Relaxed crystal structures

RhPdPb4 (I422), relaxed in r2SCAN:
{"group": "I422", "cell": {"a": 6.824, "c": 5.898}, "sites": [["Rh", "2a", 0, 0, 0], ["Pd", "2b", 0, 0, 0.5], ["Pb", "8j", 0.3353, 0.8353, 0.25]]}

Mg4RhPd3 (Im-3m), relaxed in r2SCAN:
{"group": "Im-3m", "cell": {"a": 6.258}, "sites": [["Rh", "2a", 0, 0, 0], ["Pd", "6b", 0, 0.5, 0.5], ["Mg", "8c", 0.25, 0.25, 0.25]]}

RhPd3Be4 (Im-3m), relaxed in r2SCAN:
{"group": "Im-3m", "cell": {"a": 5.589}, "sites": [["Rh", "2a", 0, 0, 0], ["Pd", "6b", 0, 0.5, 0.5], ["Be", "8c", 0.25, 0.25, 0.25]]}

RhPdBe2 (Cmcm), relaxed in r2SCAN:
{"group": "Cmcm", "cell": {"a": 5.563, "b": 15.743, "c": 3.943}, "sites": [["Rh", "4c", 0, 0.0637, 0.25], ["Rh", "4c", 0, 0.8089, 0.25], ["Pd", "4c", 0, 0.3159, 0.25], ["Pd", "4c", 0, 0.561, 0.25], ["Be", "8g", 0.2281, 0.9371, 0.25], ["Be", "8g", 0.2395, 0.1872, 0.25]]}

RhPdBe2 (Cmmm), relaxed in r2SCAN:
{"group": "Cmmm", "cell": {"a": 11.107, "b": 5.552, "c": 2.8}, "sites": [["Rh", "4g", 0.1281, 0, 0], ["Pd", "4g", 0.3778, 0, 0], ["Be", "4j", 0, 0.2267, 0.5], ["Be", "4f", 0.25, 0.25, 0.5]]}
